Relaxed point defects in ZnMgSi2P4 (P2221)

Each is one defect in a periodic cell, named by the atoms that it adds and removes. Nearby atoms may have rearranged, and its site needn't be the most stable one. Unless it was free, the lattice is the bulk crystal's, which may come from another functional.

One interstitial P atom (Mg8P33Si16Zn8, charge +3), loosely relaxed in r2SCAN+rVV10:
65
Lattice="-11.0289 0 0 -5.5144 10.412 0 -5.5144 0 -11.0221" pbc="T T T"
P -15.03 10.397 -10.972
P -12.39 2.527 -10.871
P -6.829 2.547 -10.886
Si -13.876 1.277 -9.725
Si -8.213 1.27 -9.689
Si -11.077 3.95 -9.701
Mg -13.833 6.492 -9.666
Zn -16.53 9.102 -9.657
Zn -11.039 9.141 -9.653
Si -16.558 3.867 -9.623
Mg -8.29 6.473 -9.567
P -9.595 2.662 -8.547
P -15.212 2.517 -8.441
P -18.218 10.289 -8.401
P -6.998 0.041 -8.264
P -12.222 5.214 -8.259
P -17.728 5.148 -8.196
P -15.215 7.88 -8.104
P -9.705 7.891 -8.098
Zn -11.228 1.362 -7.705
Zn -5.47 1.251 -6.895
Mg -13.766 3.83 -6.945
Si -16.52 6.506 -6.883
Si -11.091 6.61 -6.913
Si -13.794 9.183 -6.948
Si -8.296 9.098 -6.839
Mg -8.325 3.86 -6.74
P -17.84 7.886 -5.669
P -12.41 7.955 -5.663
P -15.314 5.165 -5.527
P -9.906 5.35 -5.492
P -9.519 10.407 -5.489
P -10.13 2.018 -5.349
P -6.763 2.511 -5.321
P -12.339 2.561 -5.229
P -14.889 10.315 -5.22
Mg -13.838 6.59 -4.175
Si -2.768 1.203 -4.053
Si -5.444 3.879 -4.12
Si -11.116 4.182 -4.056
Mg -8.24 6.588 -4.107
Zn -10.979 9.106 -4.122
Si -7.916 1.193 -3.961
Zn -16.595 9.057 -4.021
P -9.828 2.406 -3.137
P -4.139 2.529 -2.893
P -6.679 5.185 -2.783
P -12.307 5.339 -2.668
P -7.032 10.354 -2.706
P -15.203 7.843 -2.551
P -12.359 10.315 -2.568
P -9.688 7.856 -2.549
Zn -11.084 1.235 -1.388
Mg -8.272 3.845 -1.436
Si -5.548 6.527 -1.366
Zn -5.422 1.296 -1.283
Mg -2.783 3.879 -1.337
Si -11.046 6.579 -1.313
Si -13.787 9.084 -1.319
Si -8.286 9.101 -1.32
P -12.395 7.841 -0.066
P -6.867 7.852 -0.123
P -15.1 10.407 -0.064
P -9.883 5.131 -0.049
P -4.354 5.231 -0.008

One interstitial P atom (Mg8P33Si16Zn8, charge -1), relaxed in r2SCAN+rVV10:
65
Lattice="-11.0289 0 0 -5.5144 10.412 0 -5.5144 0 -11.0221" pbc="T T T"
P -15.083 0.025 -10.974
P -12.382 2.459 -10.99
P -15.305 5.385 -10.877
P -6.813 2.603 -10.834
Si -10.894 3.707 -9.915
Si -8.198 1.258 -9.657
Mg -19.309 6.545 -9.68
Si -13.81 1.343 -9.64
Si -16.507 3.97 -9.611
Zn -11.049 9.118 -9.59
Zn -16.589 9.231 -9.633
Mg -13.645 6.652 -9.285
P -9.645 2.501 -8.523
P -11.967 4.956 -8.532
P -15.136 2.675 -8.377
P -12.556 0.094 -8.26
P -17.734 5.266 -8.252
P -7.012 0.019 -8.213
P -9.64 7.885 -8.1
P -15.297 8.038 -8.033
Si -10.739 6.18 -7.119
Mg -8.17 3.746 -6.952
Zn -5.467 1.332 -6.908
Zn -11.145 1.493 -6.93
Mg -13.697 4.18 -6.864
Si -19.288 9.183 -6.882
Si -16.598 6.618 -6.849
Si -13.959 9.394 -6.766
P -12.727 6.67 -6.547
P -17.912 7.958 -5.625
P -3.993 0.064 -5.511
P -9.726 0.283 -5.488
P -9.654 5.074 -5.523
P -15.483 5.228 -5.477
P -6.833 2.495 -5.298
P -12.425 2.698 -5.323
P -12.727 8.373 -5.257
Si -13.782 1.359 -4.128
Si -8.328 1.36 -4.086
Si -10.985 3.944 -4.128
Si -5.586 3.91 -4.098
Mg -13.873 6.528 -4.088
Mg -8.287 6.58 -4.131
Zn -16.553 9.238 -4.12
Zn -10.95 9.285 -4.052
P -4.181 2.591 -2.905
P -9.688 2.642 -2.84
P -12.11 5.341 -2.776
P -7.072 0.052 -2.739
P -1.496 0.078 -2.728
P -6.733 5.26 -2.718
P -15.264 7.926 -2.563
P -9.663 7.939 -2.575
Mg -13.66 3.907 -1.471
Zn -5.488 1.247 -1.431
Si -5.538 6.571 -1.352
Si -13.822 9.179 -1.361
Si -8.231 9.167 -1.352
Zn -11.011 1.331 -1.345
Mg -8.304 4.003 -1.28
Si -10.984 6.623 -1.319
P -4.252 5.2 -0.135
P -12.383 7.946 -0.147
P -6.888 7.868 -0.091
P -3.987 0.014 0

One interstitial P atom (Mg8P33Si16Zn8, charge -3), loosely relaxed in r2SCAN+rVV10:
65
Lattice="-11.0289 0 0 -5.5144 10.412 0 -5.5144 0 -11.0221" pbc="T T T"
P -9.87 5.248 -11.019
P -20.505 10.359 -10.968
P -9.713 0.003 -10.87
P -6.914 2.519 -10.943
P -12.4 2.556 -10.816
Si -16.546 3.827 -9.797
Si -8.331 1.289 -9.657
Mg -13.721 6.389 -9.714
Si -13.757 1.218 -9.572
Si -11.012 3.888 -9.631
Mg -8.294 6.571 -9.551
Zn -10.999 9.075 -9.629
Zn -16.636 9.094 -9.472
P -15.235 2.541 -8.526
P -6.998 0.032 -8.371
P -9.66 2.603 -8.384
P -17.606 5.15 -8.401
P -12.174 5.163 -8.204
P -15.052 7.804 -8.217
P -18.088 10.389 -8.113
P -9.677 7.919 -8.005
Si -16.254 6.29 -7.051
Zn -5.714 1.472 -7.008
Si -13.707 9.132 -6.99
Zn -11.015 1.283 -6.854
Mg -13.685 3.629 -6.919
Mg -8.279 4.097 -6.908
Si -11.01 6.551 -6.845
Si -8.338 9.198 -6.581
P -17.697 7.536 -6.068
P -4.317 0.28 -5.662
P -12.386 7.891 -5.669
P -15.232 4.96 -5.582
P -14.973 10.384 -5.627
P -7.004 2.64 -5.372
P -9.825 5.307 -5.405
P -12.326 2.463 -5.236
Zn -16.262 8.744 -4.578
Si -2.867 1.175 -4.164
Si -8.313 1.275 -4.164
Si -5.561 3.885 -4.162
Mg -13.834 6.488 -4.209
Mg -8.179 6.932 -4.193
Zn -11.048 9.253 -4.191
Si -11.022 3.895 -4.1
P -7.332 9.496 -4.138
P -9.69 2.514 -2.894
P -4.254 2.545 -2.938
P -6.721 5.332 -2.852
P -7.041 0.039 -2.76
P -12.23 5.241 -2.763
P -15.184 7.867 -2.62
P -9.759 7.972 -2.57
P -1.699 0.298 -2.283
Mg -8.205 3.896 -1.459
Zn -5.545 1.299 -1.355
Mg -2.821 3.888 -1.432
Si -11.071 6.594 -1.385
Si -5.545 6.569 -1.412
Si -13.774 9.131 -1.395
Zn -10.885 1.252 -1.255
Si -8.402 9.197 -1.199
P -6.875 7.878 -0.151
P -9.858 5.184 -0.12
P -12.413 7.884 -0.117

One interstitial P atom (Mg8P33Si16Zn8, charge +2, atomic moments summing to 0.5 μB), loosely relaxed in r2SCAN+rVV10:
65
Lattice="-11.0289 0 0 -5.5144 10.412 0 -5.5144 0 -11.0221" pbc="T T T"
P -9.6 0.042 -10.987
P -9.902 5.181 -10.99
P -6.882 2.517 -10.903
P -12.402 2.551 -10.863
Si -13.831 1.324 -9.655
Si -8.305 1.305 -9.651
Si -16.565 3.882 -9.676
Mg -13.827 6.574 -9.661
Zn -11.082 9.169 -9.705
Si -11.08 3.871 -9.617
Mg -8.318 6.541 -9.649
Zn -16.544 9.175 -9.576
P -9.722 2.542 -8.41
P -15.24 2.575 -8.431
P -12.587 0.039 -8.277
P -7.018 0.029 -8.322
P -17.737 5.227 -8.284
P -12.258 5.233 -8.281
P -9.782 7.891 -8.174
P -15.227 7.919 -8.069
Si -8.467 9.254 -6.996
Zn -11.109 1.301 -6.895
Zn -5.593 1.343 -6.944
Mg -13.852 3.939 -6.899
Mg -8.294 3.901 -6.912
Si -16.552 6.543 -6.903
Si -11.087 6.559 -6.919
Si -13.741 9.168 -6.935
P -7.177 7.829 -5.832
P -12.385 7.906 -5.681
P -4.163 0.044 -5.552
P -9.46 0.082 -5.595
P -9.939 5.175 -5.569
P -15.419 5.272 -5.475
P -12.436 2.556 -5.37
P -6.875 2.585 -5.359
Si -2.887 1.33 -4.236
Mg -13.682 6.443 -4.178
Si -8.239 1.316 -4.131
Si -11.065 3.857 -4.144
Si -5.543 3.896 -4.129
Mg -8.454 6.403 -4.068
Zn -11.084 9.155 -4.136
Zn -15.569 8.978 -4.033
P -6.781 8.431 -3.762
P -9.713 2.523 -2.945
P -4.211 2.559 -2.919
P -6.696 5.221 -2.766
P -7.226 10.408 -2.814
P -7.01 0.018 -2.742
P -12.195 5.159 -2.725
P -9.792 7.89 -2.582
P -14.879 7.646 -2.341
Zn -11.018 1.248 -1.422
Zn -5.545 1.306 -1.372
Mg -8.301 3.874 -1.386
Mg -2.804 3.889 -1.369
Si -11.069 6.527 -1.345
Si -5.544 6.508 -1.341
Si -8.41 9.144 -1.329
Si -13.67 9.172 -1.258
P -6.89 7.92 -0.213
P -12.312 7.89 -0.053
P -9.543 0.011 -0.007
P -9.864 5.209 -0.007

One interstitial Mg atom (Mg9P32Si16Zn8, charge +2), loosely relaxed in r2SCAN+rVV10:
65
Lattice="-11.0289 0 0 -5.5144 10.412 0 -5.5144 0 -11.0221" pbc="T T T"
P -15.348 5.171 -10.999
P -9.857 5.213 -11
P -20.556 10.405 -11.019
P -12.366 2.516 -10.855
P -6.85 2.528 -10.859
Si -11.027 3.86 -9.655
Zn -11.038 9.151 -9.655
Si -13.783 1.265 -9.64
Si -8.272 1.279 -9.644
Si -16.54 3.859 -9.633
Mg -19.305 6.535 -9.645
Mg -13.792 6.546 -9.644
Zn -16.539 9.152 -9.64
P -15.202 2.522 -8.429
P -9.69 2.536 -8.426
P -12.519 0.002 -8.266
P -7.01 0.009 -8.263
P -17.708 5.221 -8.292
P -12.218 5.181 -8.292
P -15.207 7.877 -8.11
P -9.682 7.894 -8.125
Si -11.035 6.531 -7.001
Zn -11.027 1.275 -6.902
Zn -5.523 1.293 -6.892
Mg -8.206 3.843 -6.94
Mg -13.794 3.863 -6.902
Si -16.554 6.54 -6.906
Si -19.289 9.14 -6.902
Si -13.844 9.194 -6.922
P -17.878 7.887 -5.689
P -12.414 7.881 -5.737
P -15.409 5.162 -5.556
P -9.553 0.005 -5.498
P -3.987 0.033 -5.539
P -9.834 5.173 -5.54
P -12.38 2.522 -5.362
P -6.866 2.528 -5.337
Mg -13.95 6.505 -4.155
Si -8.282 1.276 -4.136
Si -2.744 1.274 -4.125
Si -11.024 3.781 -4.128
Si -5.51 3.855 -4.136
Mg -8.109 6.5 -4.114
Mg -11.031 6.72 -4.138
Zn -16.543 9.126 -4.137
Zn -11.021 9.373 -4.135
P -9.681 2.517 -2.891
P -4.166 2.526 -2.929
P -6.991 10.411 -2.768
P -7.033 0.031 -2.734
P -12.225 5.17 -2.721
P -6.64 5.161 -2.712
P -15.213 7.884 -2.577
P -9.651 7.868 -2.531
Zn -11.029 1.256 -1.358
Zn -5.505 1.291 -1.373
Mg -8.258 3.859 -1.363
Si -5.503 6.535 -1.36
Si -13.785 9.135 -1.374
Mg -2.825 3.832 -1.326
Si -11.024 6.522 -1.265
Si -8.21 9.185 -1.349
P -6.854 7.871 -0.155
P -12.379 7.892 -0.138
P -4.016 0.005 -0.004

One interstitial Mg atom (Mg9P32Si16Zn8, charge +1, atomic moments summing to 0.2 μB), relaxed in r2SCAN+rVV10:
65
Lattice="-11.0289 0 0 -5.5144 10.412 0 -5.5144 0 -11.0221" pbc="T T T"
P -15.345 5.174 -10.998
P -9.852 5.208 -10.998
P -12.365 2.511 -10.856
P -6.847 2.526 -10.862
Si -11.028 3.856 -9.653
Zn -16.552 9.154 -9.652
Si -13.785 1.259 -9.644
Si -8.271 1.274 -9.649
Si -16.541 3.858 -9.635
Mg -19.306 6.543 -9.646
Mg -13.793 6.551 -9.644
Zn -11.027 9.159 -9.643
P -15.2 2.523 -8.429
P -9.688 2.535 -8.422
P -7.017 0.01 -8.262
P -17.713 5.222 -8.296
P -12.221 5.185 -8.295
P -18.042 10.41 -8.266
P -15.228 7.881 -8.127
P -9.68 7.902 -8.12
Si -11.041 6.538 -6.999
Zn -11.031 1.263 -6.903
Zn -5.527 1.288 -6.893
Mg -8.208 3.842 -6.933
Mg -13.789 3.858 -6.897
Si -16.558 6.541 -6.907
Si -19.291 9.139 -6.889
Si -13.854 9.18 -6.933
P -17.872 7.893 -5.682
P -12.416 7.902 -5.741
P -15.405 5.166 -5.555
P -9.554 0.004 -5.506
P -3.997 0.035 -5.537
P -9.831 5.172 -5.539
P -12.376 2.51 -5.361
P -6.864 2.523 -5.339
Mg -13.943 6.516 -4.159
Si -8.282 1.268 -4.142
Si -2.744 1.263 -4.126
Si -11.027 3.782 -4.133
Si -5.51 3.853 -4.138
Mg -8.116 6.51 -4.111
Mg -11.03 6.726 -4.138
Zn -16.544 9.126 -4.135
Zn -11.031 9.354 -4.142
P -9.68 2.519 -2.895
P -4.165 2.525 -2.928
P -6.992 10.409 -2.76
P -7.029 0.032 -2.738
P -12.226 5.171 -2.726
P -6.642 5.168 -2.717
P -15.217 7.886 -2.577
P -9.646 7.884 -2.523
Zn -11.031 1.252 -1.361
Zn -5.504 1.28 -1.372
Mg -8.255 3.857 -1.365
Si -5.503 6.535 -1.353
Si -13.781 9.135 -1.38
Mg -2.817 3.829 -1.329
Si -11.025 6.527 -1.267
Si -8.189 9.172 -1.325
P -12.38 7.902 -0.141
P -6.828 7.878 -0.127
P -4.01 0.004 -0.006
P -15.04 10.407 -0.004

One interstitial Si atom (Mg8P32Si17Zn8, charge +4), relaxed in r2SCAN+rVV10:
65
Lattice="-11.0289 0 0 -5.5144 10.412 0 -5.5144 0 -11.0221" pbc="T T T"
P -15.026 0.001 -11.013
P -15.378 5.23 -11.018
P -15.061 10.403 -11.011
P -12.322 2.49 -10.836
P -6.898 2.577 -10.828
Si -16.54 3.892 -9.653
Mg -8.301 6.491 -9.714
Si -13.754 1.267 -9.635
Si -8.295 1.269 -9.65
Si -11.021 3.867 -9.641
Mg -13.773 6.488 -9.587
Zn -16.546 9.115 -9.644
Zn -11.043 9.166 -9.649
P -15.148 2.593 -8.466
P -9.718 2.5 -8.442
P -12.502 0.002 -8.271
P -7.026 0.013 -8.265
P -17.699 5.243 -8.296
P -12.12 5.192 -8.199
P -9.631 7.909 -8.158
P -15.189 7.866 -8.109
Zn -5.35 1.154 -7.113
Mg -8.225 3.823 -7.078
Si -10.999 6.661 -6.975
Zn -11.028 1.255 -6.899
Mg -13.778 3.904 -6.877
Si -16.542 6.555 -6.908
Si -13.764 9.108 -6.901
Si -19.288 9.182 -6.912
P -17.872 7.913 -5.718
P -12.336 7.869 -5.66
P -4.035 0.007 -5.502
P -9.819 5.08 -5.484
P -15.368 5.225 -5.525
P -15.059 10.364 -5.537
P -12.4 2.489 -5.38
P -6.932 2.605 -5.222
Si -8.281 1.095 -4.119
Si -2.752 1.258 -4.126
Si -11.179 3.855 -4.146
Si -5.352 3.864 -4.11
Si -8.292 4.033 -4.114
Mg -13.792 6.544 -4.14
Mg -8.278 6.789 -4.139
Zn -16.552 9.126 -4.134
Zn -11.022 9.138 -4.139
P -9.653 2.574 -2.994
P -4.143 2.484 -2.875
P -1.468 0 -2.759
P -6.712 5.102 -2.783
P -12.202 5.233 -2.755
P -12.516 10.363 -2.722
P -15.239 7.859 -2.604
P -9.708 7.919 -2.557
Zn -5.505 1.244 -1.361
Mg -13.78 3.898 -1.39
Si -11.03 6.554 -1.369
Si -13.805 9.099 -1.366
Si -8.274 9.173 -1.355
Si -5.554 6.639 -1.304
Zn -11.149 1.178 -1.186
Mg -8.287 3.817 -1.183
P -12.382 7.866 -0.155
P -4.419 5.179 -0.079
P -6.911 7.899 -0.109

One interstitial Si atom (Mg8P32Si17Zn8, charge +3, atomic moments summing to 0.5 μB), relaxed in r2SCAN+rVV10:
65
Lattice="-11.0289 0 0 -5.5144 10.412 0 -5.5144 0 -11.0221" pbc="T T T"
P -15.023 0 -11.013
P -15.381 5.221 -11.019
P -15.048 10.405 -11.01
P -12.336 2.506 -10.845
P -6.883 2.561 -10.837
Mg -19.311 6.512 -9.674
Si -13.764 1.273 -9.636
Si -8.284 1.268 -9.645
Si -16.537 3.882 -9.649
Si -11.019 3.868 -9.644
Mg -13.778 6.507 -9.619
Zn -16.542 9.122 -9.646
Zn -11.034 9.158 -9.647
P -9.715 2.503 -8.436
P -15.171 2.567 -8.447
P -12.51 0.002 -8.274
P -7.019 0.006 -8.266
P -17.693 5.229 -8.284
P -12.158 5.192 -8.242
P -15.19 7.864 -8.115
P -9.653 7.895 -8.134
Zn -5.413 1.188 -7.03
Mg -8.252 3.85 -7.048
Si -11.026 6.61 -6.961
Zn -11.033 1.256 -6.894
Mg -13.782 3.898 -6.889
Si -16.539 6.552 -6.904
Si -13.768 9.108 -6.906
Si -19.294 9.174 -6.91
P -17.872 7.911 -5.718
P -12.349 7.868 -5.667
P -4.029 0.003 -5.499
P -15.361 5.225 -5.525
P -9.833 5.152 -5.472
P -15.061 10.359 -5.539
P -12.396 2.504 -5.374
P -6.886 2.535 -5.285
Si -8.271 1.097 -4.132
Si -2.759 1.268 -4.126
Si -11.159 3.873 -4.144
Si -5.392 3.883 -4.118
Si -8.278 3.979 -4.14
Mg -13.792 6.549 -4.136
Mg -8.282 6.767 -4.138
Zn -16.552 9.119 -4.129
Zn -11.026 9.131 -4.142
P -9.671 2.533 -2.979
P -4.161 2.505 -2.884
P -1.479 0.002 -2.762
P -6.727 5.183 -2.803
P -12.21 5.229 -2.748
P -12.509 10.366 -2.726
P -15.222 7.865 -2.593
P -9.71 7.918 -2.556
Zn -5.503 1.25 -1.359
Mg -2.757 3.889 -1.378
Si -11.032 6.552 -1.367
Si -13.793 9.106 -1.366
Si -8.265 9.163 -1.359
Si -5.513 6.6 -1.305
Zn -11.115 1.187 -1.232
Mg -8.275 3.852 -1.229
P -12.378 7.869 -0.151
P -6.881 7.893 -0.125
P -4.367 5.186 -0.025

P in place of one Mg atom (Mg7P33Si16Zn8, charge +3), relaxed in r2SCAN+rVV10:
64
Lattice="-11.0289 0 0 -5.5144 10.412 0 -5.5144 0 -11.0221" pbc="T T T"
P -9.887 5.187 -11.021
P -12.419 2.5 -10.902
P -17.829 2.592 -10.862
P -15.208 5.314 -10.921
Si -8.276 1.35 -9.651
Si -11.099 3.856 -9.732
P -13.783 6.548 -9.655
Zn -16.545 9.176 -9.711
Si -13.785 1.238 -9.646
Si -16.473 3.852 -9.561
Mg -8.271 6.503 -9.648
Zn -11.027 9.182 -9.59
P -15.158 2.494 -8.385
P -9.75 2.587 -8.431
P -12.372 5.317 -8.373
P -7.009 0.065 -8.274
P -17.686 5.182 -8.271
P -15.094 7.803 -8.259
P -18.012 10.396 -8.276
P -9.691 7.876 -8.129
Zn -11.038 1.281 -6.891
Mg -8.28 3.868 -6.898
Si -16.48 6.447 -6.916
Si -11.09 6.641 -6.906
Si -19.277 9.13 -6.917
Si -13.729 9.171 -6.914
Zn -5.497 1.271 -6.848
Mg -13.815 3.851 -6.835
P -17.786 7.88 -5.775
P -9.953 5.2 -5.626
P -12.419 7.891 -5.641
P -15.327 5.213 -5.46
P -15.078 10.384 -5.548
P -9.506 10.382 -5.511
P -6.861 2.532 -5.358
P -12.367 2.522 -5.327
Mg -8.278 6.544 -4.277
Si -8.273 1.252 -4.161
Si -2.762 1.255 -4.113
Si -11.024 3.881 -4.14
Si -5.517 3.861 -4.136
Zn -16.546 9.118 -4.143
Zn -11.038 9.167 -4.141
Mg -13.789 6.542 -4.005
P -9.691 2.526 -2.948
P -4.172 2.539 -2.912
P -6.733 5.222 -2.813
P -12.557 10.387 -2.763
P -12.099 5.202 -2.656
P -6.98 10.389 -2.73
P -9.648 7.893 -2.64
P -15.314 7.877 -2.504
Zn -11.02 1.291 -1.384
Zn -5.543 1.28 -1.426
Mg -8.251 3.854 -1.438
Mg -2.754 3.878 -1.376
Si -5.58 6.448 -1.357
Si -10.972 6.645 -1.375
Si -13.811 9.129 -1.369
Si -8.331 9.177 -1.372
P -12.373 7.879 -0.149
P -4.029 0.067 -0.01
P -6.969 7.82 -0.026
P -15.072 10.4 -0.001

P in place of one Mg atom (Mg7P33Si16Zn8, charge +1), relaxed in r2SCAN+rVV10:
64
Lattice="-11.0289 0 0 -5.5144 10.412 0 -5.5144 0 -11.0221" pbc="T T T"
P -15.023 10.391 -11.005
P -12.393 2.48 -10.89
P -15.178 5.293 -10.915
P -6.795 2.592 -10.82
Si -11.076 3.889 -9.755
P -13.716 6.7 -9.761
Mg -8.274 6.493 -9.651
Zn -11.044 9.126 -9.656
Si -13.79 1.239 -9.629
Si -8.269 1.311 -9.644
Zn -16.519 9.12 -9.591
Si -16.465 3.909 -9.547
P -9.742 2.582 -8.458
P -12.365 5.348 -8.493
P -15.18 2.5 -8.381
P -12.565 10.389 -8.276
P -17.697 5.224 -8.229
P -18.034 10.396 -8.249
P -9.692 7.876 -8.134
P -15.286 7.827 -7.993
Si -11.128 6.623 -6.971
Zn -5.549 1.242 -6.887
Zn -11.051 1.307 -6.89
Mg -13.808 3.942 -6.916
Mg -8.288 3.869 -6.915
Si -13.852 9.142 -6.88
Si -8.283 9.132 -6.876
Si -16.605 6.544 -6.776
P -9.991 5.183 -5.656
P -12.414 7.899 -5.676
P -17.971 7.87 -5.593
P -9.573 0.026 -5.512
P -15.365 5.204 -5.474
P -9.55 10.402 -5.509
P -6.877 2.524 -5.363
P -12.408 2.568 -5.345
Si -5.511 3.841 -4.15
Mg -8.392 6.453 -4.189
Si -8.281 1.272 -4.128
Si -2.773 1.263 -4.131
Si -11.038 3.881 -4.141
Mg -13.713 6.476 -4.098
Zn -16.557 9.144 -4.14
Zn -11.041 9.139 -4.138
P -4.171 2.525 -2.907
P -9.681 2.567 -2.923
P -6.693 5.201 -2.825
P -12.523 10.41 -2.757
P -1.469 0.017 -2.735
P -12.093 5.205 -2.654
P -15.148 7.885 -2.654
P -9.665 7.887 -2.599
Si -5.44 6.494 -1.508
Zn -5.491 1.239 -1.385
Zn -11.01 1.312 -1.364
Mg -13.748 3.847 -1.381
Mg -8.222 3.88 -1.398
Si -13.767 9.127 -1.383
Si -8.248 9.132 -1.38
Si -10.955 6.608 -1.316
P -6.776 7.768 -0.24
P -4.335 5.193 -0.061
P -12.36 7.884 -0.12
P -15.053 10.395 -0.01

P in place of one Mg atom (Mg7P33Si16Zn8, charge +2, atomic moments summing to 0.5 μB), relaxed in r2SCAN+rVV10:
64
Lattice="-11.0289 0 0 -5.5144 10.412 0 -5.5144 0 -11.0221" pbc="T T T"
P -9.519 0.02 -11.016
P -12.402 2.487 -10.897
P -15.186 5.289 -10.923
P -6.8 2.589 -10.846
Si -11.082 3.866 -9.741
Mg -8.272 6.496 -9.65
P -13.749 6.613 -9.708
Si -13.79 1.242 -9.639
Si -8.27 1.329 -9.643
Si -16.469 3.875 -9.559
Zn -16.54 9.161 -9.65
Zn -11.039 9.154 -9.634
P -15.169 2.498 -8.38
P -9.74 2.585 -8.44
P -12.367 5.321 -8.438
P -7.029 0.015 -8.275
P -17.681 5.207 -8.254
P -18.032 10.402 -8.26
P -15.223 7.847 -8.098
P -9.696 7.877 -8.138
Zn -11.044 1.294 -6.891
Zn -5.526 1.254 -6.869
Mg -13.806 3.893 -6.872
Mg -8.277 3.876 -6.907
Si -11.112 6.63 -6.945
Si -19.301 9.131 -6.897
Si -13.794 9.163 -6.893
Si -16.546 6.503 -6.838
P -17.889 7.878 -5.676
P -12.418 7.894 -5.662
P -9.976 5.191 -5.644
P -9.567 0.004 -5.525
P -15.342 5.21 -5.468
P -9.529 10.395 -5.508
P -6.867 2.531 -5.361
P -12.384 2.543 -5.334
Mg -8.341 6.497 -4.232
Si -8.277 1.266 -4.144
Si -2.766 1.259 -4.121
Si -11.03 3.882 -4.139
Si -5.513 3.854 -4.144
Zn -16.55 9.132 -4.14
Zn -11.041 9.152 -4.143
Mg -13.75 6.512 -4.05
P -9.689 2.546 -2.933
P -4.174 2.53 -2.911
P -6.714 5.213 -2.82
P -12.538 10.399 -2.763
P -12.097 5.205 -2.654
P -6.983 10.407 -2.733
P -15.224 7.884 -2.579
P -9.66 7.889 -2.619
Zn -11.015 1.296 -1.375
Zn -5.512 1.25 -1.404
Mg -8.231 3.86 -1.423
Mg -2.739 3.863 -1.382
Si -5.507 6.474 -1.437
Si -13.782 9.129 -1.374
Si -8.29 9.151 -1.378
Si -10.958 6.621 -1.341
P -6.867 7.787 -0.147
P -12.361 7.881 -0.132
P -4.356 5.19 -0.03
P -15.059 10.397 -0.007

P in place of one Zn atom (Mg8P33Si16Zn7, charge +3), relaxed in r2SCAN+rVV10:
64
Lattice="-11.0289 0 0 -5.5144 10.412 0 -5.5144 0 -11.0221" pbc="T T T"
P -15.371 5.151 -11.01
P -15.122 10.411 -10.986
P -6.888 2.501 -10.871
P -12.361 2.583 -10.894
Si -13.769 1.308 -9.728
Mg -13.765 6.472 -9.692
P -16.536 9.158 -9.654
Si -8.286 1.309 -9.569
Si -16.541 3.811 -9.646
Si -11.025 3.902 -9.648
Mg -8.299 6.472 -9.594
Zn -11.029 9.146 -9.648
P -15.164 2.499 -8.422
P -9.708 2.569 -8.401
P -7.004 0.018 -8.274
P -17.717 5.148 -8.275
P -12.203 5.206 -8.261
P -17.962 10.399 -8.323
P -15.257 7.906 -8.201
P -9.696 7.868 -8.122
Zn -5.504 1.282 -6.886
Mg -13.776 3.868 -6.887
Si -16.607 6.495 -6.901
Si -11.04 6.537 -6.899
Si -8.255 9.061 -6.902
Si -13.793 9.222 -6.907
Zn -10.975 1.317 -6.841
Mg -8.293 3.89 -6.842
P -17.864 7.87 -5.668
P -12.441 7.869 -5.742
P -9.492 10.398 -5.57
P -15.344 5.228 -5.542
P -9.88 5.231 -5.498
P -15.062 10.41 -5.488
P -6.846 2.533 -5.354
P -12.377 2.529 -5.336
Si -5.506 3.889 -4.154
Zn -11.057 9.123 -4.2
Si -2.75 1.245 -4.142
Si -8.273 1.295 -4.135
Si -11.037 3.895 -4.119
Mg -13.787 6.546 -4.133
Mg -8.277 6.528 -4.136
Zn -16.518 9.12 -4.079
P -9.697 2.542 -2.92
P -4.153 2.532 -2.943
P -6.99 0.007 -2.782
P -6.654 5.237 -2.776
P -12.219 5.237 -2.724
P -7.048 10.402 -2.705
P -9.718 7.87 -2.604
P -15.132 7.872 -2.526
Zn -11.037 1.289 -1.393
Zn -5.57 1.337 -1.432
Mg -8.263 3.907 -1.434
Mg -2.763 3.873 -1.386
Si -10.967 6.505 -1.358
Si -5.504 6.545 -1.37
Si -8.284 9.061 -1.383
Si -13.773 9.23 -1.365
P -12.321 7.923 -0.05
P -6.855 7.874 -0.143
P -9.545 0.022 -0.002
P -4.335 5.208 -0.014

Mg in place of one P atom (Mg9P31Si16Zn8, charge +1), relaxed in r2SCAN+rVV10:
64
Lattice="-11.0289 0 0 -5.5144 10.412 0 -5.5144 0 -11.0221" pbc="T T T"
P -9.501 0.003 -10.966
P -9.873 5.226 -11.012
P -20.592 10.398 -10.968
P -12.484 2.609 -10.761
P -6.817 2.59 -10.735
Mg -14.215 6.303 -9.985
Si -13.826 1.244 -9.551
Si -8.283 1.305 -9.584
Si -11.064 3.947 -9.611
Mg -19.265 6.538 -9.634
Zn -11.114 9.106 -9.627
Zn -16.559 9.161 -9.591
Si -16.339 3.826 -9.519
P -9.731 2.579 -8.401
P -12.325 5.332 -8.382
P -17.627 5.214 -8.278
P -12.518 0.003 -8.215
P -7.029 0.013 -8.216
P -15.197 2.421 -8.24
P -15.193 7.816 -8.159
P -9.7 7.89 -8.103
Zn -11.073 1.338 -6.856
Mg -13.75 3.923 -6.907
Mg -8.255 3.932 -6.923
Si -16.536 6.568 -6.878
Si -11.111 6.588 -6.93
Si -13.817 9.113 -6.913
Si -8.287 9.152 -6.86
Zn -5.565 1.237 -6.782
P -17.891 7.889 -5.659
P -9.902 5.243 -5.58
P -12.41 7.905 -5.637
P -4.002 0.032 -5.47
P -15.311 5.263 -5.508
P -15.109 10.405 -5.532
P -12.397 2.611 -5.291
P -6.89 2.592 -5.301
Si -8.32 1.253 -4.168
Mg -8.345 6.58 -4.162
Zn -11.084 9.254 -4.165
Si -2.772 1.322 -4.091
Si -11.035 3.973 -4.139
Si -5.469 3.977 -4.149
Zn -16.567 9.143 -4.107
Mg -13.729 6.517 -4.015
P -9.754 2.553 -2.91
P -4.173 2.621 -2.862
P -6.714 5.274 -2.775
P -7.051 0.097 -2.71
P -1.468 0.069 -2.731
P -9.683 8.08 -2.696
P -12.013 5.274 -2.578
P -15.217 7.894 -2.56
Mg -7.396 3.008 -2.111
Si -8.246 9.196 -1.399
Zn -11.082 1.261 -1.272
Mg -13.724 3.926 -1.304
Si -5.548 6.569 -1.333
Si -10.743 6.777 -1.265
Si -13.799 9.165 -1.337
Zn -5.432 1.301 -1.225
Mg -10.082 4.221 -0.943
P -6.984 7.821 -0.122
P -12.34 7.925 -0.144
